Relaxed surfaces of FeCrGaO4 (Imma)

Miller indices refer to the conventional cell with roughly a = 6.0 Å, b = 6.0 Å, c = 8.3 Å. A slab's termination, or an adsorbate's site, needn't be the most stable one. Unless it was free, the lattice is the bulk crystal's, which may come from another functional.

A (110) slab with OH added as an adsorbate (8 Cr, 8 Fe, 8 Ga, 1 H and 33 O atoms, net moment 1 μB), relaxed in r2SCAN+U with the first 15 atoms held:
58
Lattice="8.3254 0 0 0 8.5548 0 0 0 22.6052" pbc="T T F"
Fe 5.746 0.569 6.74
O 0.034 0.268 6.817
O 1.928 1.963 6.843
O 6.043 6.317 6.825
O 4.302 4.482 6.866
O 4.022 8.391 6.948
Cr 1.997 0.02 7.004
O 6.418 2.326 6.956
Cr 6.227 4.356 7.017
Ga 0.1 2.225 7.101
O 8.186 4.151 7.098
Ga 4.12 6.342 7.081
O 2.208 6.61 7.052
Fe 3.092 3.246 7.733
Fe 7.467 7.339 7.667
O 6.323 4.16 8.928
O 2.153 8.458 8.911
Cr 4.126 0.04 9.029
O 6.127 0.177 8.995
O 8.191 2.3 9.02
Cr 0.004 4.301 9.036
Ga 2.053 6.388 8.963
O 4.034 6.604 9.004
O 4.264 2.045 9.121
Ga 6.236 2.191 9.115
O 1.996 4.427 9.122
O 0.108 6.316 9.126
Fe 5.182 5.35 10.044
Fe 1.032 1.078 10.076
O 4.223 0.106 11.01
O 0.088 4.432 11.04
O 2.011 6.369 11.03
Cr 6.249 0.016 11.085
O 6.14 2.036 11.058
Ga 4.185 2.167 11.138
O 2.189 2.32 11.083
Cr 2.066 4.309 11.082
Ga 8.311 6.39 11.078
O 6.35 6.583 11.065
O 4.047 4.186 11.179
O 8.223 8.41 11.153
Fe 3.13 7.508 12.168
Fe 7.278 3.228 12.476
Ga 2.074 2.084 13.004
Ga 6.151 6.447 12.994
O 6.409 8.356 13.023
Cr 0.032 0.001 13.058
O 2.002 0.118 13.089
O 3.959 2.359 13.068
O 2.148 4.17 13.089
Cr 4.157 4.323 13.083
O 4.23 6.337 13.133
O 8.21 6.533 13.06
O 0.217 1.929 13.235
O 6.065 4.565 13.221
Fe 0.864 5.204 14.123
O 0.49 5.006 15.899
H 1.066 5.359 16.579

A (110) slab with OH added as an adsorbate (8 Cr, 8 Fe, 8 Ga, 1 H and 33 O atoms, net moment 1 μB), relaxed in r2SCAN+U with the first 15 atoms held:
58
Lattice="8.3254 0 0 0 8.5548 0 0 0 22.6052" pbc="T T F"
Fe 5.746 0.569 6.74
O 0.034 0.268 6.817
O 1.928 1.963 6.843
O 6.043 6.317 6.825
O 4.302 4.482 6.866
O 4.022 8.391 6.948
Cr 1.997 0.02 7.004
O 6.418 2.326 6.956
Cr 6.227 4.356 7.017
Ga 0.1 2.225 7.101
O 8.186 4.151 7.098
Ga 4.12 6.342 7.081
O 2.208 6.61 7.052
Fe 3.092 3.246 7.733
Fe 7.467 7.339 7.667
O 6.325 4.165 8.93
O 2.155 8.458 8.907
Cr 4.128 0.043 9.041
O 6.138 0.195 8.99
O 8.188 2.303 9.02
Cr 0.006 4.301 9.021
Ga 2.063 6.394 8.996
O 4.042 6.607 9.001
O 4.275 2.06 9.117
Ga 6.228 2.194 9.071
O 1.986 4.412 9.12
O 0.094 6.303 9.124
Fe 5.172 5.367 10.048
Fe 1.051 1.072 10.064
O 4.253 0.151 10.989
O 1.971 6.324 11.016
Cr 6.239 0.017 11.077
Ga 4.152 2.126 11.125
O 6.18 2.087 11.055
O 2.174 2.323 11.084
Cr 2.079 4.315 11.078
O 0.059 4.391 11.065
Ga 0.024 6.443 11.076
O 6.372 6.586 11.061
O 4.048 4.175 11.163
O 8.226 8.437 11.161
Fe 7.291 3.229 12.213
Fe 3.159 7.54 12.416
Ga 2.062 2.107 13.01
O 3.975 2.334 13.042
Ga 6.178 6.436 12.987
O 6.381 8.37 13.006
Cr 8.316 0.056 13.066
O 0.118 2.046 13.123
O 2.183 4.16 13.097
Cr 4.211 4.279 13.064
O 6.16 4.447 13.084
O 8.195 6.562 13.073
O 1.911 0.234 13.234
O 4.337 6.226 13.254
Fe 0.918 5.251 14.106
O 0.448 4.985 15.851
H 0.992 5.298 16.575

A (110) slab with OH added as an adsorbate (8 Cr, 8 Fe, 8 Ga, 1 H and 33 O atoms, net moment 1 μB), relaxed in r2SCAN+U with the first 15 atoms held:
58
Lattice="8.3254 0 0 0 8.5548 0 0 0 22.6052" pbc="T T F"
Fe 5.746 0.569 6.74
O 0.034 0.268 6.817
O 1.928 1.963 6.843
O 6.043 6.317 6.825
O 4.302 4.482 6.866
O 4.022 8.391 6.948
Cr 1.997 0.02 7.004
O 6.418 2.326 6.956
Cr 6.227 4.356 7.017
Ga 0.1 2.225 7.101
O 8.186 4.151 7.098
Ga 4.12 6.342 7.081
O 2.208 6.61 7.052
Fe 3.092 3.246 7.733
Fe 7.467 7.339 7.667
O 6.322 4.16 8.928
O 2.154 8.458 8.911
Cr 4.126 0.039 9.029
O 6.127 0.178 8.995
O 8.191 2.301 9.02
Cr 0.004 4.301 9.036
Ga 2.054 6.387 8.963
O 4.035 6.604 9.004
O 4.264 2.046 9.121
Ga 6.236 2.191 9.115
O 1.996 4.426 9.123
O 0.109 6.316 9.126
Fe 5.183 5.35 10.046
Fe 1.031 1.078 10.072
O 4.223 0.107 11.01
O 0.088 4.432 11.039
O 2.011 6.368 11.03
Cr 6.249 0.017 11.086
O 6.14 2.037 11.058
Ga 4.184 2.166 11.138
O 2.187 2.32 11.083
Cr 2.064 4.309 11.083
Ga 8.311 6.392 11.075
O 6.35 6.585 11.063
O 4.045 4.185 11.179
O 8.224 8.415 11.155
Fe 3.13 7.507 12.167
Fe 7.28 3.225 12.477
Ga 2.075 2.078 13.001
Ga 6.154 6.445 12.994
O 8.211 6.533 13.048
O 6.41 8.356 13.025
O 2.004 0.115 13.091
O 3.958 2.359 13.069
O 2.147 4.171 13.097
Cr 4.158 4.324 13.081
O 4.231 6.335 13.129
Cr 0.033 8.552 13.062
O 0.219 1.928 13.246
O 6.064 4.563 13.213
Fe 0.85 5.193 14.112
O 0.301 5.233 15.849
H 0.763 4.816 16.576

A (110) slab with OH added as an adsorbate (8 Cr, 8 Fe, 8 Ga, 1 H and 33 O atoms, net moment 1 μB), relaxed in r2SCAN+U with the first 15 atoms held:
58
Lattice="8.3254 0 0 0 8.5548 0 0 0 22.6052" pbc="T T F"
Fe 5.746 0.569 6.74
O 0.034 0.268 6.817
O 1.928 1.963 6.843
O 6.043 6.317 6.825
O 4.302 4.482 6.866
O 4.022 8.391 6.948
Cr 1.997 0.02 7.004
O 6.418 2.326 6.956
Cr 6.227 4.356 7.017
Ga 0.1 2.225 7.101
O 8.186 4.151 7.098
Ga 4.12 6.342 7.081
O 2.208 6.61 7.052
Fe 3.092 3.246 7.733
Fe 7.467 7.339 7.667
O 6.324 4.166 8.93
O 2.155 8.46 8.908
Cr 4.13 0.044 9.042
O 6.138 0.197 8.99
O 8.188 2.305 9.02
Cr 0.006 4.302 9.022
Ga 2.066 6.396 8.994
O 4.044 6.607 9
O 4.275 2.062 9.119
Ga 6.229 2.195 9.072
O 1.987 4.413 9.122
O 0.097 6.305 9.124
Fe 1.053 1.076 10.066
Fe 5.175 5.369 10.053
O 4.255 0.153 10.99
O 1.977 6.33 11.014
Cr 6.241 0.017 11.079
Ga 4.151 2.127 11.127
O 6.18 2.09 11.058
O 2.173 2.332 11.089
Cr 2.081 4.323 11.081
O 0.06 4.392 11.066
Ga 0.03 6.448 11.073
O 6.377 6.587 11.061
O 4.05 4.177 11.164
O 8.226 8.444 11.161
Fe 7.292 3.229 12.209
Fe 3.167 7.547 12.43
Ga 2.06 2.12 13.014
O 3.973 2.34 13.044
Ga 6.195 6.436 12.989
O 6.385 8.371 13.007
Cr 8.319 0.06 13.068
O 0.118 2.06 13.136
O 2.19 4.176 13.107
Cr 4.22 4.282 13.063
O 6.171 4.446 13.089
O 8.203 6.568 13.064
O 1.912 0.248 13.224
O 4.354 6.225 13.251
Fe 1.101 5.438 14.124
O 0.88 5.717 15.91
H 1.594 5.798 16.542

A (110) slab (8 Cr, 8 Fe, 8 Ga and 32 O atoms, net moment 2 μB), relaxed in r2SCAN+U with the first 15 atoms held:
56
Lattice="8.3254 0 0 0 8.5548 0 0 0 22.6052" pbc="T T F"
Fe 5.746 0.569 6.74
O 0.034 0.268 6.817
O 1.928 1.963 6.843
O 6.043 6.317 6.825
O 4.302 4.482 6.866
O 4.022 8.391 6.948
Cr 1.997 0.02 7.004
O 6.418 2.326 6.956
Cr 6.227 4.356 7.017
Ga 0.1 2.225 7.101
O 8.186 4.151 7.098
Ga 4.12 6.342 7.081
O 2.208 6.61 7.052
Fe 3.092 3.246 7.733
Fe 7.467 7.339 7.667
O 6.325 4.163 8.927
O 2.151 8.456 8.912
Cr 4.124 0.038 9.028
O 6.125 0.176 8.989
O 8.196 2.303 9.019
Cr 0.005 4.303 9.036
Ga 2.053 6.389 8.965
O 4.031 6.601 9.005
O 4.266 2.043 9.119
Ga 6.241 2.193 9.117
O 2 4.427 9.137
O 0.108 6.319 9.125
Fe 5.18 5.347 10.045
Fe 1.03 1.078 10.08
O 4.214 0.097 11.007
O 0.092 4.449 11.039
O 1.999 6.368 11.042
Cr 6.238 0.027 11.08
O 6.151 2.041 11.053
Ga 4.201 2.161 11.135
O 2.197 2.312 11.086
Cr 2.076 4.295 11.089
Ga 8.293 6.408 11.072
O 6.339 6.587 11.073
O 4.051 4.18 11.182
O 8.216 8.408 11.159
Fe 3.119 7.503 12.176
Fe 7.328 3.279 12.522
Ga 2.104 2.048 13.012
Ga 6.113 6.476 13.003
O 6.368 8.403 13.012
Cr 8.322 0.033 13.066
O 1.986 0.104 13.103
O 4.007 2.314 13.057
O 2.212 4.056 13.146
Cr 4.188 4.286 13.092
O 4.211 6.325 13.141
O 8.104 6.602 13.125
O 0.229 1.935 13.248
O 6.069 4.581 13.246
Fe 0.88 5.216 13.703

A (110) slab with O added as an adsorbate (8 Cr, 8 Fe, 8 Ga and 33 O atoms), relaxed in r2SCAN+U with the first 15 atoms held:
57
Lattice="8.3254 0 0 0 8.5548 0 0 0 22.6052" pbc="T T F"
Fe 5.746 0.569 6.74
O 0.034 0.268 6.817
O 1.928 1.963 6.843
O 6.043 6.317 6.825
O 4.302 4.482 6.866
O 4.022 8.391 6.948
Cr 1.997 0.02 7.004
O 6.418 2.326 6.956
Cr 6.227 4.356 7.017
Ga 0.1 2.225 7.101
O 8.186 4.151 7.098
Ga 4.12 6.342 7.081
O 2.208 6.61 7.052
Fe 3.092 3.246 7.733
Fe 7.467 7.339 7.667
O 6.321 4.16 8.928
O 2.152 8.458 8.911
Cr 4.125 0.039 9.029
O 6.126 0.176 8.994
O 8.19 2.301 9.02
Cr 0.004 4.302 9.036
Ga 2.054 6.388 8.964
O 4.034 6.604 9.005
O 4.262 2.045 9.12
Ga 6.234 2.19 9.11
O 1.997 4.429 9.122
O 0.108 6.317 9.128
Fe 1.029 1.076 10.079
Fe 5.179 5.349 10.05
O 4.224 0.107 11.006
O 6.134 2.031 11.05
O 0.087 4.432 11.043
O 2.009 6.37 11.036
Cr 6.247 0.011 11.084
Ga 4.177 2.165 11.137
O 2.184 2.322 11.084
Cr 2.067 4.31 11.083
Ga 8.314 6.392 11.081
O 6.354 6.58 11.069
O 4.052 4.181 11.189
O 8.22 8.412 11.161
Fe 3.135 7.516 12.168
Fe 7.248 3.204 12.437
Ga 2.07 2.093 13.011
Ga 6.152 6.446 13.001
O 6.402 8.356 13.023
Cr 0.025 0.01 13.069
O 1.992 0.12 13.075
O 3.958 2.353 13.068
O 2.15 4.172 13.082
Cr 4.161 4.314 13.098
O 4.228 6.328 13.116
O 8.212 6.536 13.071
O 0.21 1.947 13.241
O 6.083 4.562 13.236
Fe 0.973 5.308 14.177
O 1.283 5.493 15.81

A (110) slab with O added as an adsorbate (8 Cr, 8 Fe, 8 Ga and 33 O atoms, net moment 2 μB), relaxed in r2SCAN+U with the first 15 atoms held:
57
Lattice="8.3254 0 0 0 8.5548 0 0 0 22.6052" pbc="T T F"
Fe 5.746 0.569 6.74
O 0.034 0.268 6.817
O 1.928 1.963 6.843
O 6.043 6.317 6.825
O 4.302 4.482 6.866
O 4.022 8.391 6.948
Cr 1.997 0.02 7.004
O 6.418 2.326 6.956
Cr 6.227 4.356 7.017
Ga 0.1 2.225 7.101
O 8.186 4.151 7.098
Ga 4.12 6.342 7.081
O 2.208 6.61 7.052
Fe 3.092 3.246 7.733
Fe 7.467 7.339 7.667
O 6.324 4.166 8.93
O 2.155 8.461 8.908
Cr 4.129 0.045 9.039
O 6.138 0.196 8.989
O 8.188 2.306 9.02
Cr 0.007 4.304 9.022
Ga 2.066 6.398 8.996
O 4.045 6.608 9.001
O 4.274 2.062 9.116
Ga 6.228 2.194 9.071
O 1.989 4.417 9.121
O 0.099 6.309 9.127
Fe 1.048 1.075 10.071
Fe 5.175 5.367 10.056
O 4.252 0.154 10.984
O 1.979 6.332 11.019
Cr 6.239 0.013 11.078
Ga 4.145 2.131 11.122
O 6.176 2.086 11.056
O 2.17 2.331 11.09
Cr 2.082 4.323 11.083
O 0.059 4.394 11.065
Ga 0.032 6.448 11.081
O 6.379 6.584 11.067
O 4.055 4.172 11.168
O 8.218 8.446 11.163
Fe 7.287 3.228 12.201
Fe 3.194 7.576 12.425
Ga 2.059 2.121 13.022
O 3.969 2.33 13.043
Ga 6.193 6.43 12.996
O 6.374 8.363 13.006
Cr 8.307 0.064 13.071
O 0.12 2.069 13.133
O 2.193 4.182 13.093
Cr 4.217 4.269 13.072
O 6.178 4.45 13.093
O 8.217 6.575 13.075
O 1.904 0.238 13.203
O 4.339 6.221 13.225
Fe 1.321 5.642 14.101
O 1.51 5.907 15.739

A (110) slab with O added as an adsorbate (8 Cr, 8 Fe, 8 Ga and 33 O atoms), relaxed in r2SCAN+U with the first 15 atoms held:
57
Lattice="8.3254 0 0 0 8.5548 0 0 0 22.6052" pbc="T T F"
Fe 5.746 0.569 6.74
O 0.034 0.268 6.817
O 1.928 1.963 6.843
O 6.043 6.317 6.825
O 4.302 4.482 6.866
O 4.022 8.391 6.948
Cr 1.997 0.02 7.004
O 6.418 2.326 6.956
Cr 6.227 4.356 7.017
Ga 0.1 2.225 7.101
O 8.186 4.151 7.098
Ga 4.12 6.342 7.081
O 2.208 6.61 7.052
Fe 3.092 3.246 7.733
Fe 7.467 7.339 7.667
O 6.322 4.16 8.928
O 2.153 8.459 8.911
Cr 4.126 0.04 9.027
O 6.127 0.175 8.991
O 8.191 2.3 9.019
Cr 0.005 4.301 9.036
Ga 2.053 6.388 8.963
O 4.034 6.604 9.004
O 4.264 2.046 9.118
Ga 6.236 2.19 9.108
O 1.998 4.428 9.123
O 0.109 6.317 9.13
Fe 5.18 5.35 10.046
Fe 1.03 1.077 10.08
O 4.225 0.11 11.006
O 6.137 2.033 11.049
O 0.088 4.43 11.04
O 2.011 6.37 11.033
Cr 6.249 0.013 11.083
Ga 4.178 2.168 11.135
O 2.187 2.323 11.081
Cr 2.067 4.31 11.084
Ga 8.313 6.389 11.084
O 6.353 6.58 11.068
O 4.054 4.183 11.188
O 8.221 8.415 11.161
Fe 3.135 7.518 12.162
Fe 7.251 3.21 12.436
Ga 2.072 2.088 13.007
Ga 6.147 6.448 12.997
O 6.404 8.355 13.021
Cr 0.026 0.007 13.07
O 1.994 0.125 13.068
O 3.958 2.356 13.066
O 2.149 4.177 13.083
Cr 4.159 4.317 13.098
O 4.228 6.33 13.111
O 8.219 6.538 13.062
O 0.212 1.948 13.239
O 6.083 4.566 13.235
Fe 1.022 5.356 14.174
O 1.42 5.716 15.76

A (110) slab with O added as an adsorbate (8 Cr, 8 Fe, 8 Ga and 33 O atoms, net moment 2 μB), relaxed in r2SCAN+U with the first 15 atoms held:
57
Lattice="8.3254 0 0 0 8.5548 0 0 0 22.6052" pbc="T T F"
Fe 5.746 0.569 6.74
O 0.034 0.268 6.817
O 1.928 1.963 6.843
O 6.043 6.317 6.825
O 4.302 4.482 6.866
O 4.022 8.391 6.948
Cr 1.997 0.02 7.004
O 6.418 2.326 6.956
Cr 6.227 4.356 7.017
Ga 0.1 2.225 7.101
O 8.186 4.151 7.098
Ga 4.12 6.342 7.081
O 2.208 6.61 7.052
Fe 3.092 3.246 7.733
Fe 7.467 7.339 7.667
O 6.324 4.167 8.93
O 2.155 8.46 8.908
Cr 4.13 0.044 9.038
O 6.139 0.196 8.987
O 8.189 2.305 9.02
Cr 0.007 4.303 9.021
Ga 2.066 6.396 8.996
O 4.044 6.607 9.001
O 4.275 2.062 9.116
Ga 6.228 2.195 9.069
O 1.988 4.415 9.122
O 0.099 6.306 9.126
Fe 1.052 1.074 10.069
Fe 5.173 5.368 10.057
O 4.256 0.155 10.983
O 1.977 6.331 11.022
Cr 6.241 0.014 11.076
Ga 4.147 2.128 11.123
O 6.178 2.087 11.055
O 2.171 2.331 11.087
Cr 2.082 4.322 11.082
O 0.059 4.392 11.066
Ga 0.031 6.447 11.078
O 6.381 6.584 11.062
O 4.054 4.172 11.169
O 8.223 8.444 11.165
Fe 7.287 3.227 12.199
Fe 3.189 7.572 12.429
Ga 2.059 2.118 13.016
O 3.971 2.33 13.041
Ga 6.188 6.433 12.99
O 6.376 8.366 13.004
Cr 8.309 0.064 13.074
O 0.117 2.067 13.134
O 2.19 4.173 13.095
Cr 4.217 4.271 13.073
O 6.178 4.447 13.095
O 8.207 6.571 13.077
O 1.904 0.241 13.205
O 4.342 6.22 13.221
Fe 1.255 5.578 14.118
O 1.545 5.912 15.73

A (110) slab (8 Cr, 8 Fe, 8 Ga and 32 O atoms), relaxed in r2SCAN+U with the first 15 atoms held:
56
Lattice="8.3254 0 0 0 8.5548 0 0 0 22.6052" pbc="T T F"
Fe 5.746 0.569 6.74
O 0.034 0.268 6.817
O 1.928 1.963 6.843
O 6.043 6.317 6.825
O 4.302 4.482 6.866
O 4.022 8.391 6.948
Cr 1.997 0.02 7.004
O 6.418 2.326 6.956
Cr 6.227 4.356 7.017
Ga 0.1 2.225 7.101
O 8.186 4.151 7.098
Ga 4.12 6.342 7.081
O 2.208 6.61 7.052
Fe 3.092 3.246 7.733
Fe 7.467 7.339 7.667
O 6.322 4.159 8.928
O 2.154 8.459 8.911
Cr 4.127 0.041 9.032
O 6.127 0.177 9.001
O 8.189 2.3 9.02
Cr 0.004 4.301 9.034
Ga 2.054 6.388 8.962
O 4.036 6.605 9.003
O 4.264 2.047 9.124
Ga 6.235 2.19 9.116
O 1.996 4.427 9.117
O 0.107 6.316 9.126
Fe 5.183 5.352 10.043
Fe 1.031 1.078 10.074
O 4.224 0.11 11.014
O 0.085 4.429 11.036
O 2.015 6.369 11.021
Cr 6.251 0.014 11.09
O 6.137 2.035 11.062
Ga 4.179 2.17 11.142
O 2.184 2.323 11.087
Cr 2.062 4.314 11.079
Ga 8.318 6.387 11.08
O 6.354 6.58 11.07
O 4.046 4.189 11.18
O 8.226 8.41 11.157
Fe 3.127 7.509 12.171
Fe 7.268 3.221 12.461
Ga 2.065 2.092 13.006
Ga 6.157 6.441 12.996
O 6.419 8.347 13.032
O 2.007 0.126 13.095
O 3.946 2.374 13.076
O 2.129 4.205 13.081
Cr 4.146 4.337 13.083
O 4.234 6.342 13.135
O 8.236 6.514 13.064
Cr 0.042 8.549 13.063
O 0.209 1.928 13.245
O 6.061 4.56 13.23
Fe 0.85 5.19 14.207

A (110) slab with O2H added as an adsorbate (8 Cr, 8 Fe, 8 Ga, 1 H and 34 O atoms, net moment 1 μB), relaxed in r2SCAN+U with the first 15 atoms held:
59
Lattice="8.3254 0 0 0 8.5548 0 0 0 22.6052" pbc="T T F"
Fe 5.746 0.569 6.74
O 0.034 0.268 6.817
O 1.928 1.963 6.843
O 6.043 6.317 6.825
O 4.302 4.482 6.866
O 4.022 8.391 6.948
Cr 1.997 0.02 7.004
O 6.418 2.326 6.956
Cr 6.227 4.356 7.017
Ga 0.1 2.225 7.101
O 8.186 4.151 7.098
Ga 4.12 6.342 7.081
O 2.208 6.61 7.052
Fe 3.092 3.246 7.733
Fe 7.467 7.339 7.667
O 6.322 4.16 8.929
O 2.153 8.458 8.912
Cr 4.127 0.041 9.03
O 6.128 0.174 8.999
O 8.19 2.3 9.02
Cr 0.003 4.303 9.035
Ga 2.05 6.388 8.96
O 4.035 6.605 9.006
O 4.268 2.046 9.121
Ga 6.236 2.189 9.114
O 1.995 4.43 9.111
O 0.105 6.317 9.131
Fe 5.181 5.351 10.045
Fe 1.025 1.072 10.078
O 4.227 0.105 11.008
O 0.087 4.431 11.04
O 2.009 6.367 11.028
Cr 6.25 0.011 11.091
O 6.14 2.032 11.058
Ga 4.186 2.173 11.143
O 2.193 2.317 11.069
Cr 2.069 4.304 11.072
Ga 8.313 6.384 11.089
O 6.353 6.577 11.078
O 4.055 4.19 11.191
O 8.223 8.403 11.163
Fe 3.129 7.511 12.151
Fe 7.26 3.229 12.458
Ga 2.062 2.101 12.993
O 2.138 4.15 13.048
Ga 6.154 6.438 13.005
O 6.41 8.349 13.032
Cr 0.033 0.005 13.068
O 2.007 0.134 13.071
O 3.953 2.361 13.072
Cr 4.135 4.327 13.108
O 8.214 6.534 13.087
O 0.205 1.937 13.233
O 6.061 4.565 13.245
O 4.223 6.356 13.151
Fe 1.16 5.473 14.134
H 2.891 7.196 15.192
O 2.028 6.925 15.545
O 2.214 5.46 15.712

A (110) slab with O2H added as an adsorbate (8 Cr, 8 Fe, 8 Ga, 1 H and 34 O atoms, net moment 1 μB), relaxed in r2SCAN+U with the first 15 atoms held:
59
Lattice="8.3254 0 0 0 8.5548 0 0 0 22.6052" pbc="T T F"
Fe 5.746 0.569 6.74
O 0.034 0.268 6.817
O 1.928 1.963 6.843
O 6.043 6.317 6.825
O 4.302 4.482 6.866
O 4.022 8.391 6.948
Cr 1.997 0.02 7.004
O 6.418 2.326 6.956
Cr 6.227 4.356 7.017
Ga 0.1 2.225 7.101
O 8.186 4.151 7.098
Ga 4.12 6.342 7.081
O 2.208 6.61 7.052
Fe 3.092 3.246 7.733
Fe 7.467 7.339 7.667
O 6.325 4.166 8.93
O 2.156 8.46 8.908
Cr 4.131 0.045 9.041
O 6.141 0.194 8.992
O 8.189 2.304 9.02
Cr 0.005 4.303 9.021
Ga 2.061 6.397 8.992
O 4.044 6.608 9.001
O 4.279 2.063 9.117
Ga 6.231 2.194 9.072
O 1.986 4.417 9.113
O 0.093 6.306 9.128
Fe 1.049 1.069 10.071
Fe 5.175 5.37 10.051
O 4.26 0.155 10.987
O 1.974 6.329 11.014
Cr 6.243 0.014 11.085
Ga 4.153 2.132 11.125
O 6.181 2.088 11.057
O 2.177 2.33 11.072
Cr 2.082 4.319 11.072
O 0.056 4.394 11.068
Ga 0.028 6.438 11.085
O 6.378 6.582 11.076
O 4.054 4.184 11.17
O 8.227 8.43 11.168
Fe 7.282 3.231 12.209
Fe 3.163 7.546 12.398
Ga 2.056 2.133 13.001
O 3.977 2.341 13.039
Ga 6.189 6.432 13
O 6.387 8.367 13.014
Cr 8.322 0.062 13.073
O 0.109 2.06 13.128
O 2.18 4.157 13.071
Cr 4.201 4.281 13.077
O 6.165 4.448 13.101
O 8.209 6.565 13.107
O 1.919 0.259 13.195
O 4.341 6.24 13.275
Fe 1.201 5.514 14.135
H 2.957 7.026 15.414
O 2.02 6.891 15.629
O 1.981 5.42 15.854

A (110) slab with O2H added as an adsorbate (8 Cr, 8 Fe, 8 Ga, 1 H and 34 O atoms, net moment 1 μB), relaxed in r2SCAN+U with the first 15 atoms held:
59
Lattice="8.3254 0 0 0 8.5548 0 0 0 22.6052" pbc="T T F"
Fe 5.746 0.569 6.74
O 0.034 0.268 6.817
O 1.928 1.963 6.843
O 6.043 6.317 6.825
O 4.302 4.482 6.866
O 4.022 8.391 6.948
Cr 1.997 0.02 7.004
O 6.418 2.326 6.956
Cr 6.227 4.356 7.017
Ga 0.1 2.225 7.101
O 8.186 4.151 7.098
Ga 4.12 6.342 7.081
O 2.208 6.61 7.052
Fe 3.092 3.246 7.733
Fe 7.467 7.339 7.667
O 6.329 4.163 8.929
O 2.149 8.468 8.91
Cr 4.126 0.051 9.046
O 6.137 0.193 8.996
O 8.192 2.299 9.025
Cr 0.01 4.298 9.017
Ga 2.061 6.402 8.989
O 4.042 6.613 9.001
O 4.27 2.06 9.125
Ga 6.226 2.193 9.077
O 1.989 4.414 9.101
O 0.095 6.301 9.119
Fe 5.185 5.377 10.03
Fe 1.076 1.091 10.111
O 4.262 0.153 10.998
O 1.978 6.336 11.005
Cr 6.25 0.018 11.081
O 6.17 2.086 11.058
O 2.184 2.333 11.142
O 4.075 4.178 11.146
Cr 2.101 4.32 11.057
O 0.066 4.402 11.063
Ga 0.037 6.437 11.071
O 6.392 6.582 11.072
Ga 4.138 2.122 11.156
O 8.24 8.414 11.168
Fe 7.28 3.236 12.193
Fe 3.149 7.559 12.418
O 0.098 2.039 13.049
O 2.225 4.245 13.02
Cr 4.228 4.316 13.041
Ga 6.188 6.453 12.988
O 6.403 8.373 13.012
Cr 0.015 0.067 13.067
Ga 2.066 2.158 13.15
O 3.989 2.373 13.076
O 6.187 4.466 13.116
O 8.21 6.537 13.152
O 1.922 0.257 13.259
O 4.352 6.252 13.253
Fe 0.83 5.09 14.03
O 1.685 2.668 15.217
O 0.918 3.881 15.51
H 2.469 2.796 15.768

A (110) slab with O2H added as an adsorbate (8 Cr, 8 Fe, 8 Ga, 1 H and 34 O atoms, net moment 1 μB), relaxed in r2SCAN+U with the first 15 atoms held:
59
Lattice="8.3254 0 0 0 8.5548 0 0 0 22.6052" pbc="T T F"
Fe 5.746 0.569 6.74
O 0.034 0.268 6.817
O 1.928 1.963 6.843
O 6.043 6.317 6.825
O 4.302 4.482 6.866
O 4.022 8.391 6.948
Cr 1.997 0.02 7.004
O 6.418 2.326 6.956
Cr 6.227 4.356 7.017
Ga 0.1 2.225 7.101
O 8.186 4.151 7.098
Ga 4.12 6.342 7.081
O 2.208 6.61 7.052
Fe 3.092 3.246 7.733
Fe 7.467 7.339 7.667
O 6.319 4.173 8.932
O 2.158 8.456 8.907
Cr 4.133 0.047 9.044
O 6.142 0.198 9.003
O 8.181 2.307 9.022
Cr 8.324 4.305 9.019
Ga 2.068 6.391 8.987
O 4.048 6.606 9.002
O 4.275 2.061 9.123
Ga 6.221 2.203 9.079
O 1.983 4.411 9.104
O 0.102 6.307 9.12
Fe 1.038 1.065 10.048
Fe 5.151 5.36 10.091
O 4.26 0.163 10.991
O 1.974 6.32 11.013
Cr 6.243 0.01 11.084
Ga 4.15 2.146 11.147
O 6.181 2.085 11.076
O 2.161 2.307 11.081
Cr 2.085 4.301 11.057
O 0.046 4.394 11.07
Ga 0.04 6.438 11.071
O 6.409 6.572 11.067
O 4.059 4.152 11.187
O 8.23 8.427 11.174
Fe 7.268 3.247 12.225
Fe 3.163 7.582 12.397
Ga 2.036 2.106 13.008
O 2.131 4.154 13.027
Ga 6.185 6.408 12.979
O 6.383 8.34 13.017
Cr 8.305 0.064 13.074
O 0.094 2.059 13.144
O 3.933 2.329 13.069
O 4.339 6.251 13.15
Cr 4.137 4.292 13.162
O 6.157 4.448 13.161
O 8.243 6.568 13.151
O 1.89 0.232 13.258
Fe 1.353 5.608 14.035
O 3.651 4.476 15.216
O 2.558 5.42 15.505
H 4.358 4.895 15.724

A (110) slab with O2H added as an adsorbate (8 Cr, 8 Fe, 8 Ga, 1 H and 34 O atoms, net moment 1 μB), relaxed in r2SCAN+U with the first 15 atoms held:
59
Lattice="8.3254 0 0 0 8.5548 0 0 0 22.6052" pbc="T T F"
Fe 5.746 0.569 6.74
O 0.034 0.268 6.817
O 1.928 1.963 6.843
O 6.043 6.317 6.825
O 4.302 4.482 6.866
O 4.022 8.391 6.948
Cr 1.997 0.02 7.004
O 6.418 2.326 6.956
Cr 6.227 4.356 7.017
Ga 0.1 2.225 7.101
O 8.186 4.151 7.098
Ga 4.12 6.342 7.081
O 2.208 6.61 7.052
Fe 3.092 3.246 7.733
Fe 7.467 7.339 7.667
O 6.319 4.166 8.93
O 2.155 8.455 8.911
Cr 4.128 0.041 9.031
O 6.13 0.175 9.007
O 8.184 2.302 9.021
Cr 8.324 4.305 9.033
Ga 2.055 6.385 8.956
O 4.038 6.602 9.006
O 4.268 2.044 9.126
Ga 6.23 2.196 9.118
O 1.994 4.427 9.106
O 0.11 6.318 9.127
Fe 1.02 1.069 10.062
Fe 5.164 5.344 10.076
O 4.228 0.112 11.009
O 0.087 4.433 11.042
O 2.009 6.365 11.027
Cr 6.247 0.006 11.088
O 6.142 2.026 11.07
O 2.182 2.306 11.071
Cr 2.076 4.293 11.059
Ga 8.324 6.383 11.08
O 6.374 6.565 11.08
Ga 4.185 2.183 11.156
O 4.063 4.168 11.203
O 8.223 8.396 11.161
Fe 3.127 7.525 12.146
Fe 7.243 3.242 12.463
Ga 2.051 2.075 12.991
O 2.105 4.149 13.02
Ga 6.143 6.423 12.994
O 6.408 8.331 13.033
Cr 0.021 0.011 13.059
O 1.983 0.113 13.095
O 3.926 2.349 13.089
O 4.227 6.356 13.087
O 8.247 6.534 13.126
O 0.192 1.937 13.24
Cr 4.092 4.332 13.177
O 6.056 4.566 13.304
Fe 1.28 5.534 14.061
O 3.632 4.569 15.216
O 2.487 5.438 15.534
H 4.328 5.036 15.7
